Relaxed structures from a DFT study of the aqueous cleavage of the Si-O bond of Si(OH)3-OSiH3 (a cluster model of SiO2) by H2SO4; 3 further explicit waters, its parts already together

They can include metastable forms and fragments. Learned potentials proposed many of the starting structures.

The reactants' complex (14 H, 11 O, 1 S and 2 Si atoms, singlet), relaxed in B3LYP-D4 in a continuum of water:
28
pbc="F F F"
O 1.078 -0.652 -0.163
Si 1.336 0.957 0.059
O -0.073 1.79 0.088
O 2.157 1.64 -1.168
O 2.108 1.074 1.474
Si 2.472 0.461 2.962
O -2.484 -1.632 2.885
S -1.824 -1.051 1.736
O -2.525 -1.32 0.471
O -0.438 -1.832 1.658
O -1.497 0.369 1.888
O 0.273 -1.593 -2.563
O -1.66 1.898 -2.125
O -2.081 -0.585 -1.982
H 0.151 -1.45 0.938
H -0.727 1.407 0.724
H 3.055 1.338 -1.371
H 2.784 -0.982 2.846
H 3.648 1.196 3.477
H 1.317 0.652 3.87
H -1.958 0.451 -2.048
H -2.23 -0.829 -1.012
H 0.826 -0.994 -1.059
H 0.318 -2.558 -2.672
H -1.078 2.021 -1.336
H -2.446 2.445 -1.965
H -1.206 -1.004 -2.26
H 0.703 -1.218 -3.349

The products' complex (14 H, 11 O, 1 S and 2 Si atoms, singlet), relaxed in B3LYP-D4 in a continuum of water:
28
pbc="F F F"
O 1.29 -0.865 -3.028
Si -0.181 -0.503 -2.412
O -1.303 -0.915 -3.511
O -0.261 1.059 -2.047
O -1.669 1.626 1.639
Si -1.572 1.237 3.255
O -0.442 -1.474 1.345
S -1.31 -1.6 0.17
O -1.922 -2.901 0.034
O -0.293 -1.466 -1.053
O -2.247 -0.483 0.04
O 3.167 -0.919 -0.898
O 0.614 2.057 0.279
O 1.791 -0.087 1.073
H 1.41 -1.692 -3.523
H -2.244 -0.77 -3.329
H 0.108 1.446 -1.209
H -2.531 0.153 3.576
H -0.198 0.812 3.613
H -1.912 2.465 4.01
H -1.926 0.893 1.024
H 1.418 0.82 0.787
H 2.601 -0.947 -1.701
H 3.48 -1.829 -0.771
H -0.215 2.079 0.825
H 1.019 2.937 0.329
H 0.984 -0.673 1.205
H 2.345 -0.461 0.278

An intermediate (14 H, 11 O, 1 S and 2 Si atoms, singlet), relaxed in B3LYP-D4 in a continuum of water:
28
pbc="F F F"
O 0.131 -1.567 0.049
Si 0.85 -0.305 0.834
O 0.087 1.183 0.691
O 2.388 -0.378 1.426
O 1.712 0.077 -0.821
Si 3.312 0.614 -1.053
O -1.423 -1.123 4.214
S -1.355 -0.607 2.86
O -1.746 0.804 2.739
O -2.078 -1.452 1.885
O 0.155 -0.674 2.446
O 0.108 -0.045 -2.901
O -1.579 1.227 -1.304
O -3.251 -0.387 -0.344
H -0.627 -1.939 0.535
H -0.526 1.377 1.435
H 2.478 -0.486 2.384
H 3.559 1.775 -0.18
H 4.256 -0.489 -0.798
H 3.347 1.008 -2.479
H -2.309 0.564 -0.934
H -4.08 0.044 -0.084
H -0.123 -0.951 -3.168
H 0.426 0.397 -3.706
H -1.072 0.759 -2.031
H -0.907 1.322 -0.547
H -2.863 -0.751 0.492
H 1.127 0.004 -1.641
